Relaxed point defects in ZrTi2O6 (P1)

Each is one defect in a periodic cell, named by the atoms that it adds and removes. Nearby atoms may have rearranged, and its site needn't be the most stable one. Unless it was free, the lattice is the bulk crystal's, which may come from another functional.

One interstitial Li atom (LiO192Ti64Zr32, charge +1), loosely relaxed in r2SCAN:
289
Lattice="9.4552 11.0885 0.0263 14.1578 -5.5433 0.036 4.4411 -5.5561 -14.9877" pbc="T T T"
Ti 11.546 2.672 -14.963
Ti 16.272 -2.869 -14.941
Ti 16.273 2.677 -14.947
Ti 20.997 2.678 -14.936
O 10.288 -7.273 -14.157
O 10.31 -1.727 -14.165
O 15.009 -7.286 -14.145
O 19.762 -7.3 -14.067
O 5.942 -4.471 -14.083
O 15.014 -1.738 -14.138
O 19.727 -1.718 -14.134
O 24.456 -1.732 -14.116
O 10.646 1.088 -14.059
O 15.383 1.086 -14.05
O 15.016 3.807 -14.14
O 15.384 -4.463 -14.043
O 10.637 -4.44 -14.037
O 20.075 -4.42 -14.048
O 20.104 1.093 -14.038
O 24.816 1.084 -14.024
O 17.478 -8.833 -13.433
O 12.787 -3.264 -13.426
O 17.499 -3.253 -13.401
O 8.019 -3.167 -13.386
O 22.208 -3.217 -13.405
O 12.783 2.278 -13.422
O 17.507 2.293 -13.413
O 22.229 2.291 -13.4
O 8.188 -5.979 -13.25
O 12.907 -6.012 -13.243
O 17.618 -6.024 -13.212
O 12.904 -0.464 -13.237
O 17.627 -0.456 -13.222
O 22.352 -0.45 -13.212
O 8.143 -0.413 -13.233
O 12.904 5.073 -13.237
Ti 13.988 -7.669 -12.52
Ti 18.575 -7.68 -12.505
Ti 6.934 -4.824 -12.49
Ti 11.672 -4.85 -12.476
Ti 16.366 -4.817 -12.45
Ti 21.097 -4.668 -12.452
Ti 9.428 -2.126 -12.528
Ti 14.002 -2.122 -12.518
Ti 18.699 -2.09 -12.511
Ti 23.452 -2.093 -12.491
Li 6.931 -1.741 -12.51
Ti 11.676 0.727 -12.493
Ti 16.375 0.719 -12.464
Ti 21.1 0.718 -12.455
Ti 13.999 3.428 -12.522
Ti 18.724 3.431 -12.505
Ti 25.811 0.696 -12.442
O 10.434 -0.511 -11.764
O 10.432 -6.04 -11.748
O 15.152 -6.039 -11.741
O 19.909 -5.978 -11.738
O 5.831 -3.125 -11.663
O 15.149 -0.491 -11.74
O 19.866 -0.477 -11.725
O 24.588 -0.498 -11.707
O 15.151 5.068 -11.74
O 15.254 -8.746 -11.612
O 10.572 -3.219 -11.604
O 15.266 -3.199 -11.611
O 19.99 -3.156 -11.592
O 10.543 2.35 -11.631
O 15.263 2.354 -11.615
O 19.986 2.356 -11.602
O 12.954 -7.316 -10.885
O 17.658 -7.305 -10.859
O 7.91 -4.428 -10.896
O 12.653 -4.428 -10.891
O 17.373 -4.418 -10.877
O 8.213 -1.786 -10.94
O 12.961 -1.781 -10.878
O 17.676 -1.766 -10.865
O 22.398 -1.755 -10.85
O 12.639 1.118 -10.895
O 17.362 1.129 -10.88
O 22.085 1.131 -10.869
O 7.944 1.163 -10.889
O 12.957 3.771 -10.882
O 17.683 3.776 -10.872
O 12.666 6.678 -10.913
Zr 9.33 -5.597 -10.067
Zr 14.058 -5.603 -10.051
Zr 18.797 -5.591 -10.052
Zr 9.32 -0.066 -10.077
Zr 14.054 -0.055 -10.054
Zr 14.052 5.479 -10.053
Ti 16.353 -8.403 -9.974
Ti 6.95 -2.867 -9.957
Ti 16.382 -2.843 -9.979
Zr 18.772 -0.044 -10.038
Zr 23.483 -0.047 -10.022
Ti 11.649 2.7 -10.005
Ti 16.382 2.705 -9.991
Ti 21.103 2.706 -9.978
Ti 11.699 -2.851 -9.949
Ti 21.114 -2.818 -9.94
O 5.933 -4.388 -9.179
O 10.668 -4.39 -9.159
O 10.652 1.152 -9.175
O 15.381 1.163 -9.153
O 15.176 -7.251 -9.071
O 15.386 -4.386 -9.149
O 20.107 -4.371 -9.137
O 5.742 -1.699 -9.102
O 10.459 -1.706 -9.09
O 15.183 -1.7 -9.069
O 20.105 1.169 -9.139
O 24.838 1.153 -9.128
O 10.462 3.842 -9.082
O 15.184 3.844 -9.07
O 19.909 3.847 -9.057
O 19.905 -1.682 -9.047
O 13.005 -6.061 -8.353
O 3.362 -3.187 -8.398
O 8.084 -3.19 -8.382
O 12.814 -3.192 -8.361
O 17.526 -3.18 -8.353
O 8.281 -0.519 -8.379
O 13.005 -0.519 -8.353
O 8.086 2.37 -8.364
O 12.801 2.353 -8.375
O 17.529 2.36 -8.362
O 13.008 5.026 -8.35
O 17.738 -6.047 -8.347
O 17.728 -0.509 -8.334
O 22.449 -0.507 -8.321
O 22.256 2.357 -8.349
O 17.735 5.032 -8.342
Ti 4.541 -2.028 -7.504
Ti 9.282 -2.024 -7.478
Ti 14.006 -2.026 -7.463
Ti 18.709 -2.029 -7.454
Ti 9.281 3.519 -7.476
Ti 13.989 3.503 -7.475
Ti 18.714 3.511 -7.464
Zr 11.662 -4.883 -7.426
Zr 16.392 -4.871 -7.421
Zr 6.95 0.677 -7.443
Zr 11.668 0.679 -7.443
Zr 16.389 0.684 -7.423
Zr 21.103 0.683 -7.407
Ti 23.432 3.507 -7.444
Zr 11.677 6.219 -7.422
Zr 16.391 6.204 -7.411
O 14.935 -5.967 -6.561
O 5.818 -3.153 -6.646
O 10.543 -3.151 -6.628
O 15.268 -3.15 -6.607
O 19.985 -3.15 -6.594
O 5.501 -0.423 -6.581
O 10.215 -0.424 -6.579
O 14.94 -0.423 -6.559
O 10.545 2.39 -6.622
O 15.262 2.393 -6.61
O 19.987 2.397 -6.597
O 24.71 2.391 -6.587
O 10.222 5.123 -6.566
O 14.935 5.117 -6.557
O 19.659 -0.42 -6.538
O 19.66 5.119 -6.543
O 3.394 -1.661 -5.918
O 8.118 -1.664 -5.903
O 12.844 -1.669 -5.88
O 17.563 -1.666 -5.864
O 8.126 3.882 -5.888
O 12.84 3.877 -5.885
O 17.558 3.884 -5.877
O 22.285 3.883 -5.861
O 7.99 -4.416 -5.738
O 12.718 -4.417 -5.72
O 17.443 -4.415 -5.706
O 8.004 1.129 -5.73
O 12.718 1.123 -5.724
O 17.442 1.131 -5.711
O 22.162 1.131 -5.696
O 12.728 6.675 -5.719
Ti 6.884 -2.776 -5.06
Ti 11.613 -2.781 -5.038
Ti 16.339 -2.78 -5.017
Ti 4.555 -0.04 -4.955
Ti 6.897 2.771 -5.045
Ti 11.618 2.762 -5.036
Ti 16.338 2.767 -5.024
Ti 21.059 2.766 -5.009
Ti 11.623 8.314 -5.039
Ti 13.993 -5.582 -4.934
Ti 9.277 -0.034 -4.94
Ti 13.994 -0.036 -4.931
Ti 18.713 -0.031 -4.914
Ti 9.272 5.51 -4.935
Ti 13.998 5.508 -4.924
Ti 18.718 5.508 -4.914
O 5.611 -1.658 -4.242
O 10.335 -1.655 -4.231
O 15.06 -1.654 -4.212
O 19.779 -1.652 -4.195
O 10.344 3.889 -4.226
O 15.061 3.891 -4.215
O 19.781 3.891 -4.203
O 24.506 3.89 -4.19
O 10.449 -4.409 -4.078
O 15.177 -4.412 -4.061
O 5.736 1.135 -4.083
O 10.455 1.136 -4.066
O 15.178 1.132 -4.062
O 10.456 6.684 -4.069
O 15.178 6.683 -4.06
O 19.895 1.14 -4.043
O 7.813 -3.16 -3.427
O 12.538 -3.163 -3.405
O 17.264 -3.162 -3.383
O 3.478 -0.402 -3.366
O 8.202 -0.4 -3.356
O 7.827 2.382 -3.411
O 12.546 2.379 -3.402
O 17.269 2.381 -3.397
O 21.986 2.381 -3.378
O 12.547 7.928 -3.408
O 12.925 -0.401 -3.337
O 17.64 -0.4 -3.326
O 8.205 5.142 -3.349
O 12.922 5.146 -3.342
O 17.645 5.144 -3.331
O 22.371 5.14 -3.321
Ti 2.235 0.747 -2.572
Ti 6.955 0.755 -2.56
Ti 11.674 -4.801 -2.549
Zr 4.595 -2.186 -2.507
Zr 9.307 -2.175 -2.499
Zr 14.034 -2.169 -2.482
Ti 11.685 0.757 -2.534
Ti 16.4 0.758 -2.531
Zr 4.61 3.373 -2.493
Zr 9.337 3.366 -2.491
Zr 14.038 3.384 -2.479
Zr 18.771 3.368 -2.468
Ti 6.959 6.296 -2.546
Ti 11.68 6.305 -2.541
Ti 16.405 6.302 -2.53
Zr 9.331 8.909 -2.491
O 1.053 -0.467 -1.746
O 5.782 -0.476 -1.743
O 10.504 -0.473 -1.724
O 15.222 -0.465 -1.695
O 5.772 5.083 -1.726
O 10.505 5.076 -1.722
O 15.221 5.086 -1.708
O 19.946 5.076 -1.7
O 10.642 -3.316 -1.47
O 15.362 -3.313 -1.454
O 5.935 2.222 -1.466
O 10.659 2.222 -1.451
O 15.381 2.251 -1.47
O 10.66 7.774 -1.456
O 20.1 2.237 -1.434
O 15.384 7.776 -1.444
O 12.829 -4.357 -1.03
O 3.402 1.194 -1.039
O 8.119 1.19 -1.03
O 12.853 1.191 -1.013
O 17.559 1.207 -1.011
O 8.124 6.737 -1.031
O 12.849 6.75 -1.03
O 17.572 6.751 -1.02
O 8.285 -1.629 -0.775
O 8.294 3.905 -0.772
O 13.005 3.915 -0.755
O 17.727 3.924 -0.756
O 13.018 9.457 -0.76
O 13.01 -1.643 -0.747
O 17.722 -1.633 -0.739
O 22.452 3.907 -0.735
Zr 14.171 -5.479 0.008
Ti 11.791 -2.868 0.005
Zr 4.756 0.058 -0.024
Zr 9.475 0.065 -0.007
Zr 14.187 0.057 0.018
Zr 18.878 0.072 0.031
Ti 2.376 2.66 -0.022
Ti 7.13 2.666 0.011
Ti 16.524 2.711 0.023
Zr 9.469 5.612 -0.006
Zr 14.187 5.626 0.008
Zr 18.901 5.615 0.014

One interstitial Li atom (LiO96Ti32Zr16, charge +1), loosely relaxed in HSE06:
145
Lattice="9.4365 -5.5436 0.0237 9.449 5.5445 0.0254 0.274 0.0124 14.9991" pbc="T T T"
O 5.836 -1.741 0.832
O 10.556 3.817 0.846
O 10.934 -4.46 0.92
O 10.587 -1.764 0.902
O 15.299 -1.743 0.856
O 10.91 1.13 0.919
O 15.625 1.088 0.939
O 6.197 1.102 0.954
O 8.295 -3.279 1.555
O 13.005 -3.147 1.634
O 8.328 2.302 1.59
O 13.024 2.363 1.596
O 3.745 -0.409 1.74
O 8.447 -0.482 1.764
O 17.879 -0.456 1.771
O 13.12 -0.395 1.776
Ti 9.405 -2.155 2.477
Ti 4.827 -2.086 2.466
Ti 14.421 -2.145 2.486
Li 11.925 -1.736 2.502
Ti 2.483 0.728 2.499
Ti 7.217 0.711 2.527
Ti 16.636 0.706 2.519
Ti 11.926 0.885 2.523
Ti 9.539 3.44 2.466
O 5.975 -0.473 3.243
O 15.404 -0.504 3.247
O 1.235 -0.439 3.22
O 10.738 -0.409 3.235
O 6.085 -3.173 3.349
O 10.814 -3.113 3.345
O 6.128 2.332 3.38
O 10.831 2.413 3.374
O 8.181 -4.424 4.068
O 3.788 -1.753 4.108
O 8.491 -1.773 4.114
O 13.203 -1.786 4.074
O 3.459 1.119 4.094
O 8.212 1.111 4.104
O 12.929 1.158 4.124
O 8.514 3.77 4.121
Zr 9.633 -0.07 4.932
Zr 14.293 -0.085 4.944
Zr 4.879 -0.05 4.937
Zr 9.591 5.481 4.946
Ti 7.161 -2.859 4.983
Ti 7.263 2.688 5.047
Ti 11.952 2.722 5.034
Ti 11.944 -2.87 5.059
O 10.932 -4.386 5.833
O 6.239 1.148 5.831
O 15.652 1.142 5.822
O 10.946 1.166 5.831
O 6.001 -1.715 5.892
O 10.728 -1.714 5.903
O 15.444 -1.723 5.912
O 10.733 3.849 5.917
O 8.348 -3.18 6.615
O 13.077 -3.181 6.632
O 3.848 -0.5 6.646
O 8.367 2.368 6.634
O 13.078 2.383 6.648
O 8.586 -0.508 6.652
O 13.281 -0.516 6.654
O 17.997 -0.509 6.68
Ti 4.822 -2.027 7.521
Ti 9.533 -2.039 7.51
Ti 14.294 -2.027 7.542
Ti 9.567 3.524 7.536
Zr 2.5 0.692 7.554
Zr 7.238 0.676 7.561
Zr 11.942 0.692 7.559
Zr 16.656 0.704 7.569
O 6.104 -3.143 8.359
O 10.832 -3.141 8.373
O 1.052 -0.424 8.398
O 5.781 -0.422 8.416
O 10.506 -0.421 8.43
O 15.218 -0.431 8.427
O 6.122 2.399 8.364
O 10.837 2.403 8.378
O 3.692 -1.687 9.106
O 8.408 -1.692 9.109
O 13.141 -1.692 9.127
O 8.427 3.848 9.125
O 8.279 -4.433 9.252
O 3.57 1.114 9.251
O 8.292 1.111 9.271
O 13.01 1.11 9.269
Ti 7.183 -2.784 9.954
Ti 11.905 -2.778 9.964
Ti 4.854 -0.024 10.04
Ti 9.582 -0.031 10.05
Ti 7.197 2.757 9.963
Ti 11.916 2.759 9.971
Ti 14.285 -0.034 10.066
Ti 19.005 -0.022 10.075
O 5.907 -1.664 10.753
O 10.629 -1.664 10.772
O 15.352 -1.669 10.784
O 10.643 3.885 10.765
O 10.754 -4.43 10.906
O 6.042 1.115 10.907
O 10.764 1.113 10.913
O 15.481 1.106 10.915
O 8.111 -3.171 11.577
O 12.834 -3.163 11.598
O 3.775 -0.385 11.635
O 8.123 2.375 11.596
O 12.848 2.373 11.59
O 8.501 -0.39 11.653
O 13.216 -0.39 11.66
O 17.936 -0.389 11.665
Ti 2.529 0.76 12.426
Zr 14.336 -2.156 12.517
Zr 4.874 -2.137 12.477
Zr 9.589 -2.142 12.494
Ti 16.682 0.744 12.471
Ti 7.26 0.754 12.453
Ti 11.976 0.757 12.465
Zr 9.618 3.41 12.489
O 1.332 -0.437 13.249
O 6.068 -0.454 13.262
O 10.781 -0.448 13.292
O 15.487 -0.448 13.29
O 6.218 -3.281 13.485
O 10.933 -3.287 13.512
O 6.236 2.243 13.518
O 10.96 2.278 13.494
O 8.365 -4.378 13.974
O 3.673 1.185 13.969
O 8.393 1.157 14.008
O 13.106 1.186 13.999
O 8.57 -1.667 14.239
O 13.284 -1.653 14.239
O 3.844 -1.633 14.208
O 8.575 3.886 14.226
Zr 9.726 -5.491 14.996
Ti 7.329 -2.872 14.982
Ti 12.081 -2.885 14.994
Zr 9.75 0.024 15.02
Zr 14.426 0.035 15.026
Zr 5.033 0.05 14.98
Ti 7.407 2.66 15.008
Ti 12.078 2.711 15.005

One interstitial Li atom (LiO96Ti32Zr16, atomic moments summing to 0.9 μB), loosely relaxed in HSE06:
145
Lattice="9.4365 -5.5436 0.0237 9.449 5.5445 0.0254 0.274 0.0124 14.9991" pbc="T T T"
Ti 7.12 2.662 0.02
O 5.836 -1.739 0.827
O 15.305 -1.731 0.84
O 10.557 3.819 0.842
O 10.941 -4.471 0.896
O 10.589 -1.758 0.882
O 10.9 1.138 0.92
O 15.625 1.093 0.928
O 6.198 1.106 0.953
O 8.297 -3.283 1.532
O 13.006 -3.152 1.617
O 8.326 2.31 1.595
O 13.021 2.37 1.597
O 3.741 -0.41 1.733
O 13.104 -0.373 1.744
O 8.447 -0.467 1.754
O 17.887 -0.452 1.768
Ti 9.412 -2.155 2.469
Ti 4.831 -2.085 2.468
Ti 14.426 -2.143 2.512
Li 11.93 -1.738 2.494
Ti 2.475 0.73 2.488
Ti 7.222 0.712 2.53
Ti 16.649 0.723 2.51
Ti 11.925 0.88 2.518
Ti 9.54 3.446 2.469
O 5.973 -0.475 3.242
O 15.43 -0.496 3.223
O 1.234 -0.44 3.221
O 10.743 -0.42 3.245
O 6.086 -3.175 3.339
O 10.785 -3.126 3.263
O 6.147 2.32 3.385
O 10.832 2.413 3.374
O 13.289 -1.756 3.999
O 8.184 -4.424 4.064
O 3.79 -1.759 4.107
O 8.487 -1.778 4.112
O 3.473 1.105 4.073
O 8.214 1.098 4.11
O 12.931 1.154 4.122
O 8.514 3.756 4.118
Zr 4.881 -0.054 4.936
Zr 9.63 -0.095 4.948
Zr 14.301 -0.107 4.916
Zr 9.588 5.477 4.949
Ti 7.17 -2.864 4.994
Ti 11.933 -2.896 5.038
Ti 11.953 2.715 5.032
Ti 7.267 2.678 5.053
O 6.238 1.141 5.836
O 15.655 1.133 5.812
O 10.947 1.16 5.829
O 10.88 -4.423 5.885
O 5.995 -1.724 5.893
O 15.457 -1.726 5.91
O 10.728 3.832 5.916
O 10.675 -1.684 5.971
O 8.33 -3.176 6.614
O 3.842 -0.512 6.64
O 13.288 -0.523 6.642
O 8.37 2.364 6.643
O 13.076 2.372 6.649
O 13.132 -3.205 6.731
O 8.556 -0.5 6.663
O 17.992 -0.519 6.686
Ti 4.816 -2.03 7.519
Ti 9.552 -2.032 7.488
Ti 14.286 -2.046 7.531
Ti 9.57 3.524 7.538
Zr 2.509 0.7 7.553
Zr 7.226 0.683 7.578
Zr 11.941 0.675 7.558
Zr 16.653 0.707 7.562
O 6.1 -3.137 8.359
O 10.829 -3.139 8.392
O 1.057 -0.429 8.405
O 5.767 -0.419 8.42
O 10.499 -0.417 8.444
O 15.226 -0.407 8.443
O 6.137 2.402 8.384
O 10.836 2.396 8.375
O 3.686 -1.692 9.106
O 8.397 -1.673 9.125
O 13.141 -1.681 9.14
O 8.433 3.854 9.133
O 8.281 -4.428 9.249
O 3.56 1.109 9.283
O 8.291 1.115 9.283
O 13.004 1.107 9.264
Ti 7.189 -2.771 9.948
Ti 11.907 -2.772 9.965
Ti 7.199 2.763 9.964
Ti 11.91 2.753 9.966
Ti 4.849 -0.021 10.05
Ti 9.576 -0.033 10.059
Ti 14.286 -0.032 10.057
Ti 19.003 -0.021 10.067
O 5.903 -1.661 10.757
O 10.626 -1.663 10.778
O 15.355 -1.666 10.787
O 10.645 3.879 10.768
O 10.747 -4.432 10.916
O 6.034 1.119 10.918
O 10.762 1.112 10.916
O 15.477 1.109 10.916
O 8.112 -3.168 11.573
O 12.831 -3.161 11.603
O 3.771 -0.389 11.641
O 8.124 2.374 11.602
O 12.849 2.37 11.587
O 8.498 -0.39 11.663
O 13.215 -0.39 11.662
O 17.934 -0.391 11.66
Ti 2.523 0.762 12.426
Zr 14.336 -2.158 12.515
Zr 4.87 -2.136 12.479
Zr 9.591 -2.148 12.498
Ti 16.681 0.746 12.459
Ti 7.262 0.758 12.463
Ti 11.982 0.753 12.465
Zr 9.616 3.411 12.491
O 1.331 -0.437 13.249
O 6.066 -0.452 13.265
O 10.782 -0.446 13.286
O 15.491 -0.445 13.279
O 6.216 -3.281 13.48
O 10.933 -3.291 13.507
O 6.235 2.245 13.521
O 10.96 2.279 13.495
O 8.367 -4.373 13.961
O 3.68 1.185 13.962
O 8.396 1.159 14.009
O 13.108 1.187 13.996
O 8.567 -1.663 14.234
O 13.286 -1.654 14.23
O 3.841 -1.633 14.209
O 8.575 3.889 14.226
Zr 9.721 -5.486 14.994
Ti 7.329 -2.868 14.978
Ti 12.09 -2.885 14.994
Zr 9.756 0.021 15.014
Zr 14.433 0.029 15.018
Zr 5.031 0.054 14.985
Ti 12.075 2.714 15.01

One interstitial Mg atom (MgO96Ti32Zr16, charge +2), loosely relaxed in r2SCAN:
145
Lattice="9.4365 -5.5436 0.0237 9.449 5.5445 0.0254 0.274 0.0124 14.9991" pbc="T T T"
O 5.856 -1.718 0.822
O 15.334 -1.729 0.843
O 10.559 3.84 0.839
O 10.945 -4.463 0.917
O 10.607 -1.771 0.933
O 10.915 1.149 0.918
O 15.607 1.09 0.946
O 6.191 1.123 0.998
O 8.297 -3.341 1.504
O 13.023 -3.132 1.628
O 8.354 2.271 1.584
O 13.032 2.405 1.578
O 3.772 -0.394 1.725
O 8.449 -0.52 1.761
O 17.878 -0.478 1.763
O 13.139 -0.342 1.769
Ti 9.311 -2.189 2.483
Ti 14.542 -2.164 2.472
Ti 4.871 -2.043 2.47
Mg 11.929 -1.693 2.481
Ti 2.499 0.717 2.49
Ti 7.245 0.713 2.543
Ti 16.635 0.709 2.51
Ti 11.94 1.06 2.531
Ti 9.531 3.477 2.459
O 1.239 -0.441 3.221
O 10.768 -0.347 3.241
O 6.095 -3.194 3.342
O 10.804 -3.094 3.334
O 6 -0.495 3.255
O 15.436 -0.549 3.253
O 6.16 2.285 3.422
O 10.851 2.447 3.388
O 8.207 -4.399 4.04
O 13.209 -1.793 4.049
O 8.477 -1.755 4.119
O 3.805 -1.727 4.102
O 3.463 1.133 4.09
O 8.247 1.122 4.112
O 12.964 1.196 4.136
O 8.522 3.783 4.12
Zr 9.666 -0.057 4.938
Zr 14.298 -0.09 4.932
Zr 4.895 -0.016 4.938
Zr 9.599 5.503 4.943
Ti 7.161 -2.861 5.006
Ti 11.984 -2.891 5.145
Ti 7.301 2.69 5.091
Ti 11.999 2.754 5.087
O 15.649 1.141 5.815
O 10.96 1.192 5.842
O 10.941 -4.378 5.852
O 6.016 -1.696 5.913
O 10.75 -1.697 5.922
O 15.464 -1.71 5.938
O 6.256 1.156 5.854
O 10.752 3.882 5.946
O 8.354 -3.207 6.595
O 13.105 -3.213 6.641
O 3.846 -0.511 6.619
O 8.586 -0.526 6.637
O 13.271 -0.539 6.621
O 8.392 2.339 6.643
O 17.985 -0.529 6.656
O 13.094 2.367 6.656
Ti 4.837 -2.015 7.528
Ti 9.528 -2.045 7.516
Ti 9.58 3.527 7.545
Ti 14.325 -2.012 7.559
Zr 2.51 0.647 7.578
Zr 7.252 0.642 7.576
Zr 11.951 0.658 7.568
Zr 16.657 0.679 7.565
O 6.091 -3.159 8.355
O 10.824 -3.161 8.372
O 1.036 -0.433 8.403
O 5.773 -0.428 8.424
O 10.497 -0.433 8.433
O 15.21 -0.438 8.43
O 6.115 2.38 8.375
O 10.826 2.382 8.381
O 8.384 -1.667 9.09
O 13.119 -1.66 9.11
O 3.663 -1.644 9.086
O 8.406 3.875 9.117
O 8.267 -4.418 9.246
O 3.566 1.134 9.26
O 8.282 1.127 9.286
O 13.003 1.127 9.271
Ti 7.159 -2.787 9.949
Ti 11.888 -2.772 9.954
Ti 7.185 2.756 9.965
Ti 11.903 2.761 9.959
Ti 4.836 -0.032 10.052
Ti 9.568 -0.037 10.058
Ti 14.253 -0.045 10.083
Ti 18.967 -0.033 10.08
O 5.889 -1.655 10.753
O 10.615 -1.65 10.771
O 15.333 -1.663 10.782
O 10.634 3.901 10.759
O 10.723 -4.409 10.911
O 6.007 1.14 10.94
O 10.73 1.141 10.934
O 15.448 1.13 10.923
O 8.087 -3.179 11.573
O 12.808 -3.165 11.599
O 3.752 -0.409 11.626
O 8.484 -0.41 11.649
O 8.095 2.372 11.611
O 12.829 2.368 11.582
O 13.194 -0.411 11.659
O 17.913 -0.413 11.656
Ti 2.496 0.739 12.389
Ti 7.244 0.74 12.448
Zr 4.859 -2.168 12.482
Zr 9.566 -2.159 12.486
Zr 14.338 -2.202 12.52
Ti 16.654 0.724 12.459
Ti 11.957 0.751 12.46
Zr 9.616 3.386 12.478
O 1.326 -0.462 13.245
O 6.078 -0.499 13.256
O 10.786 -0.479 13.299
O 15.484 -0.493 13.279
O 6.182 -3.331 13.5
O 10.887 -3.332 13.518
O 10.938 2.252 13.505
O 6.202 2.174 13.567
O 8.352 -4.379 13.95
O 3.672 1.198 13.94
O 8.401 1.15 14.009
O 13.11 1.215 13.977
O 8.567 -1.668 14.239
O 13.272 -1.65 14.234
O 3.84 -1.602 14.198
O 8.574 3.889 14.219
Ti 12.078 -2.929 14.927
Zr 9.723 -5.473 14.982
Ti 7.318 -2.878 14.96
Zr 9.772 0.019 15.02
Zr 14.42 0.049 15
Zr 5.063 0.081 14.952
Ti 7.444 2.637 15.002
Ti 12.074 2.737 14.984

One interstitial Mg atom (MgO96Ti32Zr16, charge +1, atomic moments summing to 0.9 μB), loosely relaxed in r2SCAN:
145
Lattice="9.4365 -5.5436 0.0237 9.449 5.5445 0.0254 0.274 0.0124 14.9991" pbc="T T T"
Zr 9.497 0 0.026
O 5.855 -1.715 0.818
O 15.34 -1.719 0.837
O 10.56 3.841 0.836
O 10.937 -4.465 0.917
O 10.605 -1.766 0.931
O 10.912 1.15 0.917
O 15.601 1.094 0.941
O 6.185 1.127 0.997
O 8.296 -3.345 1.491
O 13.023 -3.14 1.62
O 8.348 2.275 1.586
O 13.03 2.406 1.579
O 3.767 -0.395 1.722
O 8.439 -0.507 1.759
O 17.88 -0.473 1.76
O 13.135 -0.343 1.765
Ti 9.317 -2.184 2.471
Ti 14.53 -2.162 2.483
Ti 4.873 -2.043 2.474
Mg 11.929 -1.701 2.48
Ti 2.497 0.724 2.489
Ti 7.241 0.723 2.547
Ti 16.635 0.718 2.509
Ti 11.942 1.058 2.532
Ti 9.528 3.481 2.464
O 1.24 -0.444 3.218
O 10.769 -0.35 3.241
O 6.097 -3.192 3.336
O 10.807 -3.101 3.339
O 5.995 -0.494 3.252
O 15.445 -0.537 3.253
O 6.154 2.278 3.433
O 10.848 2.442 3.387
O 8.212 -4.395 4.037
O 13.213 -1.789 4.049
O 3.807 -1.73 4.103
O 8.472 -1.749 4.118
O 3.464 1.122 4.09
O 8.249 1.117 4.112
O 12.968 1.188 4.134
O 8.524 3.785 4.118
Zr 9.664 -0.067 4.935
Zr 14.302 -0.103 4.926
Zr 4.898 -0.017 4.936
Zr 9.6 5.501 4.941
Ti 7.175 -2.857 5.007
Ti 11.973 -2.897 5.129
Ti 7.293 2.687 5.089
Ti 11.998 2.747 5.082
O 15.65 1.136 5.815
O 10.961 1.184 5.841
O 10.934 -4.392 5.86
O 6.012 -1.696 5.914
O 10.744 -1.696 5.926
O 15.464 -1.709 5.939
O 6.258 1.146 5.862
O 10.752 3.877 5.941
O 8.355 -3.206 6.601
O 13.111 -3.216 6.637
O 3.846 -0.511 6.62
O 8.585 -0.523 6.64
O 13.274 -0.537 6.627
O 8.396 2.335 6.646
O 17.987 -0.528 6.657
O 13.095 2.364 6.658
Ti 4.84 -2.014 7.522
Ti 9.534 -2.043 7.512
Ti 9.582 3.526 7.536
Ti 14.316 -2.023 7.555
Zr 7.256 0.648 7.581
Zr 2.513 0.655 7.573
Zr 11.949 0.66 7.566
Zr 16.655 0.676 7.562
O 6.095 -3.159 8.356
O 10.826 -3.158 8.374
O 1.043 -0.429 8.405
O 5.776 -0.426 8.428
O 10.499 -0.43 8.437
O 15.213 -0.432 8.437
O 6.122 2.377 8.38
O 10.83 2.382 8.382
O 8.383 -1.663 9.095
O 13.115 -1.653 9.119
O 3.663 -1.642 9.089
O 8.407 3.88 9.123
O 8.268 -4.416 9.245
O 3.568 1.137 9.262
O 8.286 1.13 9.293
O 13.004 1.129 9.271
Ti 7.161 -2.786 9.946
Ti 11.89 -2.769 9.954
Ti 7.186 2.76 9.962
Ti 11.903 2.763 9.957
Ti 4.836 -0.031 10.053
Ti 9.569 -0.038 10.061
Ti 14.254 -0.047 10.08
Ti 18.967 -0.034 10.074
O 5.89 -1.656 10.755
O 10.614 -1.652 10.775
O 15.333 -1.665 10.786
O 10.635 3.898 10.762
O 10.722 -4.411 10.909
O 6.006 1.139 10.944
O 10.732 1.14 10.936
O 15.448 1.131 10.922
O 8.09 -3.178 11.572
O 12.807 -3.165 11.598
O 3.751 -0.411 11.625
O 8.096 2.372 11.613
O 12.83 2.366 11.582
O 8.485 -0.41 11.653
O 13.194 -0.411 11.66
O 17.913 -0.413 11.654
Ti 2.492 0.739 12.391
Zr 4.858 -2.167 12.484
Zr 9.572 -2.165 12.492
Zr 14.335 -2.203 12.522
Ti 7.246 0.742 12.454
Ti 11.959 0.749 12.464
Ti 16.655 0.725 12.456
Zr 9.614 3.387 12.483
O 1.323 -0.465 13.245
O 6.076 -0.496 13.258
O 10.784 -0.479 13.298
O 15.484 -0.491 13.274
O 6.182 -3.329 13.494
O 10.884 -3.341 13.512
O 10.939 2.253 13.503
O 6.203 2.175 13.562
O 8.35 -4.38 13.945
O 3.674 1.194 13.929
O 8.402 1.149 14.013
O 13.113 1.214 13.979
O 8.565 -1.668 14.236
O 3.839 -1.602 14.198
O 13.277 -1.648 14.227
O 8.575 3.891 14.216
Ti 12.085 -2.928 14.936
Zr 9.719 -5.469 14.981
Ti 7.317 -2.878 14.963
Zr 14.421 0.038 15.002
Zr 5.056 0.086 14.956
Ti 7.433 2.648 15.011
Ti 12.072 2.738 14.988
